Relaxed structures from a DFT study of the reaction O-Hf(NEtMe)3* + H2O → O-Hf(NEtMe)2(OH)* + HNEtMe (co-reactant's ligand exchange; following O-H* + Hf(NEtMe)4 → O-Hf(NEtMe)3* + HNEtMe; the grafted Hf is bonded to two O and one OH of the surface) on hydroxylated monoclinic ZrO2(001), with 7.5 bridging OH per nm²

They can include metastable forms and reference structures, such as a clean host or a free molecule. Learned potentials proposed many of the starting structures, and made any amorphous part.

A slab (C9H41HfN3O73Zr32), relaxed in r2SCAN+rVV10 with the first 36 atoms held:
159
Lattice="10.2553 0 0 0 10.4642 0 0 0 30" pbc="T T F"
H 3.344 1.965 6.001
H 8.471 1.965 6.001
H 3.344 7.197 6
H 8.47 7.197 6.002
O 3.894 1.322 6.456
O 9.021 1.323 6.457
O 3.893 6.554 6.456
O 9.021 6.554 6.457
H 0.603 0.282 6.557
H 5.73 0.278 6.562
H 0.602 5.511 6.561
H 5.73 5.51 6.561
O 4.349 3.903 6.783
O 9.478 3.904 6.783
O 4.349 9.136 6.783
O 9.477 9.136 6.783
O 1.222 0.825 7.076
O 6.349 0.824 7.077
O 1.222 6.057 7.077
O 6.349 6.056 7.077
Zr 3.026 5.014 7.702
Zr 8.153 5.014 7.702
Zr 3.026 10.246 7.702
Zr 8.154 10.246 7.702
Zr 5.121 2.435 7.93
Zr 10.249 2.435 7.93
Zr 5.122 7.667 7.93
Zr 10.249 7.667 7.93
O 1.74 3.493 8.247
O 6.868 3.492 8.246
O 1.74 8.725 8.247
O 6.868 8.724 8.246
O 3.649 1.244 9.036
O 8.777 1.244 9.037
O 3.649 6.476 9.036
O 8.777 6.476 9.037
O 4.073 3.926 9.342
O 4.069 9.155 9.331
O 9.199 9.156 9.334
O 9.191 3.924 9.352
O 0.864 1.637 9.836
O 5.988 1.644 9.838
O 0.859 6.866 9.843
O 5.989 6.871 9.855
Zr 2.498 2.799 10.237
Zr 2.495 8.029 10.232
Zr 7.629 8.033 10.24
Zr 7.613 2.81 10.252
Zr 4.758 0.222 10.663
Zr 9.884 0.229 10.67
Zr 4.775 5.449 10.689
Zr 9.881 5.457 10.681
O 1.31 4.279 10.995
O 6.446 4.282 11.024
O 1.303 9.509 10.99
O 6.444 9.518 10.98
O 3.19 1.335 11.613
O 8.31 1.345 11.633
O 3.195 6.572 11.629
O 8.317 6.569 11.635
O 3.662 3.878 11.924
O 3.652 9.118 11.903
O 8.789 9.106 11.911
O 8.786 3.894 11.966
O 5.538 0.929 12.539
O 0.393 0.937 12.551
O 5.523 6.142 12.605
O 0.414 6.164 12.561
Zr 2.088 4.984 12.865
Zr 2.078 10.232 12.862
Zr 7.226 10.231 12.861
Zr 7.243 4.998 12.951
Zr 4.374 2.413 13.299
Zr 9.449 2.425 13.333
Zr 9.458 7.634 13.31
Zr 4.338 7.671 13.283
O 6.041 3.536 13.71
O 0.881 3.551 13.679
O 0.867 8.779 13.702
O 5.997 8.789 13.66
O 2.791 1.288 14.186
O 7.88 1.293 14.237
O 2.752 6.533 14.225
O 7.913 6.545 14.236
O 3.227 3.979 14.509
O 3.201 9.216 14.474
O 8.337 9.208 14.467
O 8.372 3.991 14.632
O 10.241 1.685 15.249
O 5.094 1.736 15.274
O 5.005 7.066 15.321
O 10.213 6.982 15.362
Zr 1.681 2.777 15.571
Zr 1.716 8.002 15.572
Zr 6.841 7.996 15.567
Zr 6.821 2.795 15.681
Zr 3.812 0.221 15.827
Zr 8.959 0.182 15.819
Zr 3.839 5.462 15.793
Zr 9.037 5.443 16.108
O 5.674 4.575 16.298
O 0.551 9.668 16.379
O 5.639 9.657 16.413
O 0.552 4.241 16.49
H 6.325 5.287 16.578
O 7.42 6.467 16.731
O 2.475 1.312 16.752
O 7.68 1.272 16.812
O 2.39 6.425 16.819
H 1.165 10.281 16.83
H 6.281 10.229 16.87
O 2.974 9.062 17.034
O 8.103 9.052 17.017
O 3.063 3.874 17.128
O 8.036 3.854 17.22
H 3.641 3.202 17.517
H 8.649 8.397 17.462
H 3.594 8.465 17.464
H 8.62 3.168 17.564
H 0.09 2.134 17.895
O 5.675 2.428 17.969
H 6.424 1.818 18.111
H 0.659 7.939 18.117
H 5.968 3.269 18.346
Hf 1.504 4.94 18.277
N 9.898 6.09 18.465
C 0.002 7.463 18.844
H 7.123 6.31 18.941
C 0.162 2.135 18.99
H 9.387 8.118 18.976
H 0.117 10.44 19.036
H 1.75 0.664 19.079
H 4.408 7.128 19.064
H 2.739 7.723 19.226
C 0.728 0.789 19.439
H 9.379 2.21 19.372
N 0.917 3.307 19.4
H 8.836 4.507 19.352
H 4.876 4.811 19.507
C 9.055 5.55 19.569
N 2.957 5.667 19.59
C 3.463 7.021 19.638
C 7.739 6.275 19.838
H 0.519 7.487 19.817
H 3.57 3.7 19.928
C 3.941 4.718 20.096
H 7.882 7.295 20.199
H 0.715 0.691 20.525
H 9.646 5.562 20.499
H 7.199 5.734 20.62
H 3.685 7.356 20.659
C 1.016 3.36 20.854
H 1.399 4.329 21.173
H 1.679 2.588 21.264
H 0.026 3.222 21.316
C 4.3 4.867 21.573
H 4.786 5.822 21.778
H 4.99 4.076 21.873
H 3.408 4.799 22.198

A slab (C9H41HfN3O73Zr32), relaxed in r2SCAN+rVV10 with the first 36 atoms held:
159
Lattice="10.2553 0 0 0 10.4642 0 0 0 30" pbc="T T F"
H 3.344 1.965 6.001
H 8.471 1.965 6.001
H 3.344 7.197 6
H 8.47 7.197 6.002
O 3.894 1.322 6.456
O 9.021 1.323 6.457
O 3.893 6.554 6.456
O 9.021 6.554 6.457
H 0.603 0.282 6.557
H 5.73 0.278 6.562
H 0.602 5.511 6.561
H 5.73 5.51 6.561
O 4.349 3.903 6.783
O 9.478 3.904 6.783
O 4.349 9.136 6.783
O 9.477 9.136 6.783
O 1.222 0.825 7.076
O 6.349 0.824 7.077
O 1.222 6.057 7.077
O 6.349 6.056 7.077
Zr 3.026 5.014 7.702
Zr 8.153 5.014 7.702
Zr 3.026 10.246 7.702
Zr 8.154 10.246 7.702
Zr 5.121 2.435 7.93
Zr 10.249 2.435 7.93
Zr 5.122 7.667 7.93
Zr 10.249 7.667 7.93
O 1.74 3.493 8.247
O 6.868 3.492 8.246
O 1.74 8.725 8.247
O 6.868 8.724 8.246
O 3.649 1.244 9.036
O 8.777 1.244 9.037
O 3.649 6.476 9.036
O 8.777 6.476 9.037
O 4.073 3.925 9.343
O 4.069 9.154 9.332
O 9.199 9.156 9.334
O 9.191 3.924 9.351
O 0.865 1.637 9.836
O 5.989 1.643 9.837
O 0.86 6.866 9.843
O 5.99 6.869 9.854
Zr 2.498 2.799 10.238
Zr 2.495 8.03 10.233
Zr 7.629 8.033 10.24
Zr 7.613 2.809 10.251
Zr 4.758 0.223 10.662
Zr 9.884 0.229 10.671
Zr 4.774 5.449 10.689
Zr 9.881 5.457 10.68
O 1.309 4.279 10.995
O 6.443 4.278 11.027
O 1.305 9.512 10.988
O 6.443 9.517 10.98
O 3.19 1.336 11.615
O 8.309 1.345 11.633
O 3.195 6.572 11.629
O 8.317 6.569 11.638
O 3.661 3.879 11.928
O 3.652 9.118 11.904
O 8.789 9.108 11.91
O 8.785 3.894 11.964
O 5.54 0.932 12.537
O 0.394 0.938 12.551
O 5.527 6.145 12.601
O 0.416 6.165 12.556
Zr 2.087 4.983 12.866
Zr 2.081 10.237 12.863
Zr 7.225 10.23 12.861
Zr 7.241 4.994 12.95
Zr 4.373 2.411 13.304
Zr 9.446 2.423 13.332
Zr 9.462 7.636 13.306
Zr 4.335 7.668 13.282
O 6.035 3.543 13.72
O 0.877 3.552 13.68
O 0.872 8.782 13.696
O 5.996 8.786 13.657
O 2.788 1.29 14.191
O 7.88 1.289 14.238
O 2.752 6.531 14.223
O 7.921 6.539 14.243
O 3.221 3.973 14.517
O 3.206 9.218 14.479
O 8.335 9.203 14.464
O 8.367 3.989 14.628
O 10.235 1.686 15.249
O 5.101 1.727 15.268
O 10.222 6.987 15.339
O 5.007 7.052 15.314
Zr 1.665 2.787 15.578
Zr 1.72 8.007 15.567
Zr 6.834 7.989 15.56
Zr 6.828 2.795 15.689
Zr 3.809 0.23 15.835
Zr 8.964 0.171 15.817
Zr 3.843 5.45 15.796
Zr 9.029 5.464 16.089
O 5.666 4.553 16.321
O 5.63 9.641 16.412
O 0.561 9.676 16.368
O 0.536 4.263 16.483
H 6.317 5.262 16.61
O 7.405 6.46 16.737
O 2.465 1.319 16.756
O 7.696 1.267 16.813
O 2.411 6.427 16.817
H 1.17 10.293 16.821
H 6.273 10.193 16.889
O 8.097 9.036 17.013
O 2.978 9.064 17.045
O 3.03 3.878 17.149
O 8.043 3.866 17.216
H 3.616 8.467 17.449
H 3.594 3.19 17.529
H 8.584 8.347 17.475
H 8.639 3.199 17.574
H 0.056 2.175 17.875
H 6.449 1.721 18.029
O 5.663 2.3 17.95
H 1.125 7.83 18.162
Hf 1.472 4.992 18.272
N 9.943 6.263 18.402
H 5.885 3.094 18.455
H 9.811 8.422 18.637
C 0.245 7.58 18.752
H 0.174 0.038 19.043
C 0.079 2.194 18.972
H 7.255 7.089 18.986
H 1.755 0.831 19.134
H 5.364 4.805 19.068
H 8.523 4.954 19.238
H 9.279 2.206 19.309
N 0.741 3.413 19.397
H 4.43 7.115 19.432
H 2.784 7.75 19.439
C 0.715 0.893 19.459
C 9.004 5.898 19.497
N 2.882 5.659 19.656
C 7.935 6.936 19.824
H 0.558 7.599 19.808
C 3.427 6.984 19.871
H 3.256 3.661 20.121
C 5.146 4.691 20.137
H 8.361 7.898 20.113
C 3.64 4.651 20.39
H 9.582 5.727 20.416
H 0.67 0.804 20.545
H 5.624 3.783 20.517
H 5.613 5.536 20.638
H 7.36 6.583 20.681
C 0.706 3.519 20.85
H 3.526 7.21 20.945
H 9.931 3.403 21.222
H 1.07 4.494 21.176
H 1.32 2.758 21.348
H 3.476 4.759 21.476

A slab (C9H41HfN3O73Zr32), relaxed in r2SCAN+rVV10 with the first 36 atoms held:
159
Lattice="10.2553 0 0 0 10.4642 0 0 0 30" pbc="T T F"
H 3.344 1.965 6.001
H 8.471 1.965 6.001
H 3.344 7.197 6
H 8.47 7.197 6.002
O 3.894 1.322 6.456
O 9.021 1.323 6.457
O 3.893 6.554 6.456
O 9.021 6.554 6.457
H 0.603 0.282 6.557
H 5.73 0.278 6.562
H 0.602 5.511 6.561
H 5.73 5.51 6.561
O 4.349 3.903 6.783
O 9.478 3.904 6.783
O 4.349 9.136 6.783
O 9.477 9.136 6.783
O 1.222 0.825 7.076
O 6.349 0.824 7.077
O 1.222 6.057 7.077
O 6.349 6.056 7.077
Zr 3.026 5.014 7.702
Zr 8.153 5.014 7.702
Zr 3.026 10.246 7.702
Zr 8.154 10.246 7.702
Zr 5.121 2.435 7.93
Zr 10.249 2.435 7.93
Zr 5.122 7.667 7.93
Zr 10.249 7.667 7.93
O 1.74 3.493 8.247
O 6.868 3.492 8.246
O 1.74 8.725 8.247
O 6.868 8.724 8.246
O 3.649 1.244 9.036
O 8.777 1.244 9.037
O 3.649 6.476 9.036
O 8.777 6.476 9.037
O 4.071 3.924 9.34
O 9.195 3.924 9.343
O 4.067 9.156 9.337
O 9.2 9.156 9.336
O 0.863 1.638 9.843
O 5.986 1.645 9.842
O 0.86 6.869 9.843
O 5.988 6.874 9.848
Zr 2.499 2.801 10.239
Zr 7.617 2.806 10.245
Zr 2.493 8.033 10.237
Zr 7.627 8.032 10.237
Zr 4.757 0.224 10.666
Zr 9.891 0.223 10.677
Zr 4.771 5.451 10.684
Zr 9.883 5.455 10.673
O 1.312 4.285 10.989
O 6.449 4.289 11.002
O 1.31 9.511 10.999
O 6.447 9.525 10.974
O 3.187 1.337 11.623
O 8.312 1.339 11.635
O 3.186 6.572 11.635
O 8.319 6.568 11.627
O 3.658 3.88 11.923
O 8.784 3.885 11.939
O 3.655 9.118 11.918
O 8.79 9.102 11.916
O 5.533 0.926 12.549
O 0.395 0.921 12.567
O 5.525 6.15 12.577
O 0.407 6.157 12.562
Zr 2.084 4.986 12.867
Zr 7.249 5.013 12.914
Zr 2.098 10.233 12.887
Zr 7.214 10.215 12.862
Zr 4.359 2.412 13.304
Zr 9.441 2.413 13.313
Zr 9.475 7.643 13.31
Zr 4.326 7.658 13.292
O 6.014 8.745 13.63
O 0.871 3.53 13.659
O 6.023 3.567 13.686
O 0.899 8.764 13.699
O 2.788 1.293 14.208
O 7.849 1.297 14.234
O 2.737 6.534 14.236
O 7.934 6.543 14.219
O 3.202 3.979 14.506
O 3.229 9.229 14.526
O 8.341 9.219 14.482
O 8.373 4.008 14.576
O 10.154 1.708 15.273
O 5.077 1.78 15.279
O 5.036 6.969 15.282
O 10.215 6.997 15.366
Zr 6.848 7.94 15.539
Zr 1.634 2.764 15.561
Zr 6.853 2.824 15.592
Zr 1.71 8.031 15.591
Zr 3.817 5.438 15.802
Zr 8.865 0.204 15.856
Zr 3.813 0.273 15.913
Zr 9.042 5.448 16.094
O 5.605 9.528 16.323
O 5.611 4.443 16.394
O 0.481 9.683 16.36
O 0.545 4.256 16.479
O 2.319 1.266 16.734
H 6.256 5.112 16.738
O 7.424 6.436 16.726
H 1.104 10.355 16.721
O 7.492 1.283 16.818
O 2.398 6.429 16.829
H 6.203 9.993 16.926
O 8.046 9.052 17.04
O 3.012 3.831 17.119
O 8.037 3.829 17.143
O 2.935 9.087 17.095
H 3.576 8.457 17.441
H 3.619 3.195 17.522
H 8.619 8.413 17.474
H 8.527 3.131 17.589
H 5.876 1.26 17.809
O 4.896 1.233 17.919
H 0.014 2.16 17.905
H 0.704 7.94 18.122
Hf 1.485 4.929 18.272
N 9.899 6.11 18.45
H 4.704 0.882 18.794
C 0.029 7.473 18.838
H 7.173 6.536 18.936
C 0.087 2.158 19
H 9.427 8.147 18.961
H 0 10.463 19.044
H 1.642 0.652 19.062
H 4.46 7.027 19.064
H 2.804 7.656 19.215
H 8.743 4.566 19.284
C 0.63 0.8 19.442
H 9.308 2.252 19.388
N 0.866 3.314 19.409
H 4.853 4.649 19.469
C 9.027 5.584 19.539
N 2.971 5.598 19.579
C 3.511 6.939 19.633
C 7.759 6.381 19.84
H 0.535 7.484 19.818
H 3.502 3.615 19.935
C 3.929 4.615 20.078
H 7.969 7.35 20.298
H 0.631 0.701 20.528
H 9.616 5.526 20.468
H 7.156 5.814 20.554
H 3.732 7.268 20.656
C 0.966 3.368 20.861
H 1.378 4.326 21.178
H 1.606 2.579 21.276
H 10.228 3.26 21.325
C 4.315 4.77 21.547
H 4.844 5.706 21.731
H 4.977 3.956 21.85
H 3.43 4.749 22.187

A slab (C9H41HfN3O73Zr32), relaxed in r2SCAN+rVV10 with the first 36 atoms held:
159
Lattice="10.2553 0 0 0 10.4642 0 0 0 30" pbc="T T F"
H 3.344 1.965 6.001
H 8.471 1.965 6.001
H 3.344 7.197 6
H 8.47 7.197 6.002
O 3.894 1.322 6.456
O 9.021 1.323 6.457
O 3.894 6.554 6.456
O 9.021 6.554 6.456
H 0.603 0.282 6.557
H 5.73 0.278 6.562
H 0.602 5.511 6.561
H 5.73 5.51 6.561
O 4.349 3.903 6.783
O 9.478 3.904 6.783
O 4.349 9.136 6.783
O 9.477 9.136 6.783
O 1.222 0.825 7.076
O 6.349 0.824 7.078
O 1.222 6.057 7.077
O 6.349 6.056 7.077
Zr 3.026 5.014 7.702
Zr 8.153 5.014 7.702
Zr 3.026 10.246 7.702
Zr 8.154 10.246 7.702
Zr 5.121 2.435 7.93
Zr 10.249 2.435 7.93
Zr 5.122 7.667 7.93
Zr 10.249 7.667 7.93
O 1.74 3.493 8.247
O 6.868 3.492 8.246
O 1.74 8.725 8.247
O 6.868 8.724 8.246
O 3.649 1.244 9.036
O 8.777 1.244 9.037
O 3.649 6.476 9.036
O 8.777 6.476 9.036
O 4.071 3.924 9.34
O 9.194 3.924 9.343
O 4.067 9.156 9.337
O 9.2 9.156 9.336
O 0.863 1.638 9.843
O 5.986 1.646 9.843
O 0.86 6.869 9.843
O 5.988 6.874 9.848
Zr 2.498 2.8 10.239
Zr 7.618 2.806 10.244
Zr 2.493 8.033 10.238
Zr 7.628 8.032 10.237
Zr 4.758 0.224 10.667
Zr 9.891 0.223 10.677
Zr 4.77 5.451 10.684
Zr 9.884 5.455 10.673
O 1.312 4.283 10.99
O 6.449 4.288 11.001
O 1.311 9.512 10.999
O 6.448 9.525 10.973
O 3.188 1.337 11.624
O 8.312 1.339 11.635
O 3.187 6.572 11.635
O 8.32 6.569 11.628
O 3.658 3.88 11.925
O 8.784 3.884 11.938
O 3.656 9.118 11.919
O 8.791 9.104 11.917
O 0.396 0.923 12.567
O 5.532 0.923 12.551
O 5.526 6.149 12.577
O 0.409 6.159 12.558
Zr 2.083 4.984 12.867
Zr 7.247 5.01 12.912
Zr 2.101 10.235 12.888
Zr 7.213 10.213 12.863
Zr 4.359 2.412 13.307
Zr 9.44 2.41 13.312
Zr 9.48 7.645 13.308
Zr 4.325 7.656 13.292
O 6.016 8.741 13.628
O 0.868 3.531 13.662
O 6.025 3.564 13.684
O 0.902 8.769 13.697
O 2.787 1.294 14.212
O 7.85 1.294 14.235
O 2.737 6.531 14.236
O 7.94 6.538 14.225
O 3.199 3.975 14.506
O 3.23 9.229 14.528
O 8.341 9.217 14.483
O 8.373 4.007 14.572
O 10.149 1.708 15.276
O 5.079 1.78 15.28
O 5.036 6.965 15.28
O 10.223 7 15.344
Zr 6.844 7.938 15.538
Zr 1.624 2.769 15.566
Zr 6.861 2.82 15.594
Zr 1.712 8.036 15.591
Zr 3.82 5.43 15.802
Zr 8.866 0.198 15.86
Zr 3.812 0.277 15.917
Zr 9.037 5.462 16.07
O 5.604 9.525 16.318
O 5.614 4.44 16.384
O 0.486 9.686 16.357
O 0.53 4.272 16.476
O 2.314 1.267 16.737
H 6.255 5.106 16.742
O 7.423 6.437 16.733
H 1.107 10.36 16.719
O 7.494 1.283 16.82
O 2.415 6.429 16.831
H 6.199 9.983 16.928
O 8.04 9.045 17.044
O 2.982 3.824 17.118
O 8.041 3.845 17.142
O 2.945 9.086 17.1
H 3.598 8.457 17.427
H 3.573 3.181 17.531
H 8.572 8.376 17.488
H 8.546 3.166 17.6
H 5.883 1.258 17.803
O 4.902 1.221 17.916
H 10.252 2.183 17.89
H 1.124 7.842 18.204
Hf 1.461 4.967 18.269
N 9.956 6.26 18.431
H 9.803 8.411 18.688
H 4.719 0.889 18.8
H 5.178 3.987 18.834
C 0.248 7.576 18.794
C 0.021 2.202 18.986
H 7.273 7.099 18.951
H 0.067 0.043 19.061
H 1.661 0.799 19.128
H 4.532 6.903 19.094
H 8.517 4.941 19.214
H 9.224 2.24 19.33
H 2.938 7.627 19.346
N 0.716 3.405 19.407
C 0.628 0.888 19.47
C 8.991 5.881 19.497
N 2.96 5.539 19.606
C 3.603 6.835 19.69
C 7.909 6.91 19.815
C 5.14 4.298 19.88
H 0.564 7.59 19.85
H 5.751 5.194 19.972
H 8.326 7.857 20.163
H 3.161 3.585 20.298
C 3.706 4.532 20.356
H 9.544 5.698 20.43
H 5.614 3.518 20.484
H 0.595 0.802 20.557
H 7.289 6.525 20.627
H 3.885 7.072 20.728
C 0.678 3.527 20.858
H 9.898 3.462 21.228
H 1.088 4.487 21.175
H 1.255 2.744 21.368
H 3.735 4.81 21.424

A slab (C9H39HfN3O72Zr32), relaxed in r2SCAN+rVV10 with the first 36 atoms held:
156
Lattice="10.2553 0 0 0 10.4642 0 0 0 30" pbc="T T F"
H 3.344 1.965 6.001
H 8.471 1.965 6.001
H 3.344 7.197 6
H 8.47 7.197 6.002
O 3.894 1.322 6.456
O 9.021 1.323 6.457
O 3.894 6.554 6.456
O 9.021 6.554 6.456
H 0.603 0.282 6.557
H 5.73 0.278 6.562
H 0.602 5.511 6.561
H 5.73 5.51 6.561
O 4.349 3.903 6.783
O 9.478 3.904 6.783
O 4.349 9.136 6.783
O 9.477 9.136 6.783
O 1.222 0.825 7.076
O 6.349 0.824 7.078
O 1.222 6.057 7.077
O 6.349 6.056 7.077
Zr 3.026 5.014 7.702
Zr 8.153 5.014 7.702
Zr 3.026 10.246 7.702
Zr 8.154 10.246 7.702
Zr 5.121 2.435 7.93
Zr 10.249 2.435 7.93
Zr 5.122 7.667 7.93
Zr 10.249 7.667 7.93
O 1.74 3.493 8.247
O 6.868 3.492 8.246
O 1.74 8.725 8.247
O 6.868 8.724 8.246
O 3.649 1.244 9.036
O 8.777 1.244 9.037
O 3.649 6.476 9.036
O 8.777 6.476 9.036
O 4.073 3.925 9.342
O 9.193 3.924 9.346
O 4.07 9.157 9.333
O 9.196 9.155 9.337
O 0.862 1.639 9.841
O 5.986 1.644 9.844
O 0.86 6.869 9.843
O 5.989 6.871 9.853
Zr 2.499 2.798 10.239
Zr 7.615 2.809 10.249
Zr 2.496 8.029 10.232
Zr 7.627 8.032 10.241
Zr 4.757 0.224 10.668
Zr 9.883 0.227 10.672
Zr 4.774 5.448 10.688
Zr 9.884 5.455 10.676
O 1.316 4.285 10.988
O 6.448 4.285 11.018
O 1.305 9.511 10.986
O 6.442 9.518 10.985
O 3.189 1.335 11.618
O 8.309 1.343 11.629
O 3.193 6.57 11.629
O 8.316 6.567 11.634
O 3.663 3.874 11.931
O 8.788 3.892 11.947
O 3.654 9.114 11.903
O 8.784 9.104 11.92
O 0.391 0.927 12.557
O 5.532 0.925 12.558
O 5.525 6.146 12.597
O 0.409 6.155 12.559
Zr 2.088 4.987 12.866
Zr 7.248 5.007 12.938
Zr 2.079 10.226 12.862
Zr 7.22 10.22 12.867
Zr 4.364 2.416 13.313
Zr 9.455 2.429 13.315
Zr 9.459 7.63 13.313
Zr 4.332 7.664 13.286
O 0.89 3.536 13.662
O 6.03 3.548 13.703
O 0.875 8.763 13.685
O 5.999 8.781 13.668
O 2.785 1.283 14.192
O 7.879 1.293 14.221
O 2.752 6.527 14.223
O 7.903 6.557 14.237
O 3.218 3.974 14.518
O 3.2 9.207 14.474
O 8.347 9.203 14.496
O 8.374 4.007 14.591
O 10.204 1.718 15.259
O 5.083 1.759 15.333
O 5.009 7.034 15.319
O 10.211 6.977 15.345
Zr 1.659 2.785 15.576
Zr 6.867 2.801 15.626
Zr 1.701 8.004 15.571
Zr 6.832 7.977 15.577
Zr 3.792 0.221 15.829
Zr 8.93 0.204 15.821
Zr 3.835 5.447 15.805
Zr 9.016 5.469 16.122
O 0.552 9.703 16.325
O 5.615 4.443 16.389
O 5.603 9.664 16.428
O 0.538 4.259 16.468
H 6.259 5.127 16.721
O 7.357 6.428 16.724
H 6.248 10.344 16.716
O 2.465 1.325 16.765
O 7.588 1.272 16.786
O 2.398 6.419 16.809
H 1.157 10.311 16.795
O 2.955 9.064 17.038
O 8.091 9.052 16.996
O 3.002 3.88 17.14
O 8.034 3.833 17.165
H 3.571 3.217 17.547
H 3.575 8.467 17.467
H 8.538 3.148 17.615
H 0.013 2.156 17.876
H 7.747 9.153 17.888
H 0.979 7.75 18.127
Hf 1.445 4.956 18.273
N 9.868 6.13 18.385
H 9.579 8.255 18.352
C 0.055 7.509 18.657
H 7.18 6.797 18.897
C 0.069 2.157 18.972
H 4.404 7.05 19.049
H 0.085 10.457 19.016
H 1.694 0.727 19.079
H 9.281 2.208 19.342
H 8.574 4.729 19.271
H 2.77 7.718 19.276
C 0.664 0.826 19.428
N 0.792 3.345 19.39
H 4.776 4.679 19.52
C 8.963 5.721 19.495
N 2.902 5.649 19.601
C 3.473 6.976 19.651
H 0.276 7.644 19.726
C 7.794 6.66 19.785
H 3.408 3.657 19.96
C 3.841 4.652 20.113
H 8.132 7.635 20.145
H 9.555 5.633 20.419
H 0.642 0.726 20.514
H 7.177 6.221 20.573
H 3.743 7.284 20.669
C 0.852 3.42 20.845
H 1.235 4.391 21.16
H 1.502 2.651 21.285
H 10.106 3.294 21.283
C 4.203 4.795 21.59
H 4.753 5.716 21.787
H 4.837 3.962 21.903
H 3.305 4.796 22.21

A slab (C6H32HfN2O73Zr32), relaxed in r2SCAN+rVV10 with the first 36 atoms held:
146
Lattice="10.2553 0 0 0 10.4642 0 0 0 30" pbc="T T F"
H 3.344 1.965 6.001
H 8.471 1.965 6.001
H 3.344 7.197 6
H 8.47 7.197 6.002
O 3.894 1.322 6.456
O 9.021 1.323 6.457
O 3.893 6.554 6.456
O 9.021 6.554 6.457
H 0.603 0.282 6.557
H 5.73 0.278 6.562
H 0.602 5.511 6.561
H 5.73 5.51 6.561
O 4.349 3.903 6.783
O 9.478 3.904 6.783
O 4.349 9.136 6.783
O 9.477 9.136 6.783
O 1.222 0.825 7.076
O 6.349 0.824 7.077
O 1.222 6.057 7.077
O 6.349 6.056 7.077
Zr 3.026 5.014 7.702
Zr 8.153 5.014 7.702
Zr 3.026 10.246 7.702
Zr 8.154 10.246 7.702
Zr 5.121 2.435 7.93
Zr 10.249 2.435 7.93
Zr 5.122 7.667 7.93
Zr 10.249 7.667 7.93
O 1.74 3.493 8.247
O 6.868 3.492 8.246
O 1.74 8.725 8.247
O 6.868 8.724 8.246
O 3.649 1.244 9.036
O 8.777 1.244 9.037
O 3.649 6.476 9.036
O 8.777 6.476 9.037
O 4.07 3.925 9.347
O 9.195 3.924 9.343
O 4.069 9.156 9.335
O 9.196 9.154 9.336
O 0.865 1.636 9.835
O 5.99 1.639 9.841
O 0.862 6.868 9.837
O 5.989 6.869 9.85
Zr 2.495 2.8 10.241
Zr 7.618 2.807 10.245
Zr 2.497 8.029 10.234
Zr 7.625 8.033 10.241
Zr 4.758 0.226 10.669
Zr 9.884 0.224 10.67
Zr 4.768 5.453 10.689
Zr 9.887 5.457 10.673
O 1.32 4.29 10.989
O 6.441 4.28 11.015
O 1.305 9.505 10.991
O 6.434 9.51 10.994
O 3.192 1.34 11.618
O 8.31 1.341 11.629
O 3.192 6.572 11.635
O 8.318 6.569 11.634
O 3.661 3.883 11.947
O 8.79 3.887 11.935
O 3.656 9.115 11.912
O 8.782 9.113 11.918
O 0.405 0.936 12.536
O 0.418 6.17 12.549
O 5.534 0.933 12.557
O 5.531 6.157 12.59
Zr 2.086 4.988 12.877
Zr 7.241 5 12.916
Zr 2.089 10.235 12.863
Zr 7.214 10.218 12.876
Zr 4.368 2.421 13.319
Zr 9.457 2.411 13.303
Zr 9.465 7.642 13.31
Zr 4.335 7.663 13.3
O 0.898 3.522 13.646
O 6.021 3.563 13.708
O 0.858 8.817 13.708
O 5.987 8.785 13.688
O 2.795 1.283 14.199
O 7.885 1.292 14.223
O 2.755 6.525 14.24
O 7.91 6.536 14.242
O 3.199 9.209 14.487
O 8.326 9.207 14.495
O 3.221 3.973 14.561
O 8.373 3.981 14.551
O 10.232 1.667 15.246
O 5.105 1.758 15.32
O 5.015 7.017 15.34
O 10.226 6.987 15.266
Zr 1.648 2.788 15.58
Zr 6.877 2.79 15.628
Zr 1.698 8.031 15.576
Zr 6.835 7.991 15.617
Zr 3.814 0.237 15.835
Zr 3.823 5.455 15.838
Zr 8.926 0.189 15.852
Zr 8.996 5.466 15.988
O 0.522 4.299 16.362
O 5.6 4.432 16.414
O 0.514 9.639 16.448
O 5.638 9.659 16.437
O 7.598 1.281 16.786
O 2.528 1.376 16.776
H 6.241 5.086 16.789
O 2.381 6.473 16.83
O 7.415 6.465 16.751
H 6.262 10.262 16.885
O 2.961 9.105 17.043
H 1.13 10.191 16.961
O 8.049 3.873 17.135
O 8.13 9.045 17.066
O 2.921 3.953 17.245
H 8.748 8.411 17.448
H 3.575 8.521 17.497
H 8.607 3.259 17.623
H 3.453 3.267 17.661
H 0.276 2.038 17.875
O 9.877 6.271 17.953
Hf 1.329 5.101 18.209
H 4.59 7.019 18.494
H 9.154 6.285 18.589
C 0.153 2.184 18.958
H 2.282 7.846 19.145
H 9.347 1.968 19.178
N 0.455 3.565 19.281
H 0.718 0.139 19.419
H 2.067 1.28 19.383
C 4.366 7.431 19.486
H 4.648 8.488 19.491
C 1.024 1.157 19.676
N 2.431 5.864 19.786
C 2.887 7.245 19.832
H 5.018 6.916 20.192
H 9.026 3.847 20.532
C 10.122 3.944 20.56
H 0.944 1.262 20.76
H 0.108 4.982 20.803
H 2.708 7.662 20.837
H 2.568 4.067 20.856
H 4.048 5.023 20.89
C 2.952 5.088 20.897
H 0.23 3.331 21.396
H 2.66 5.524 21.865
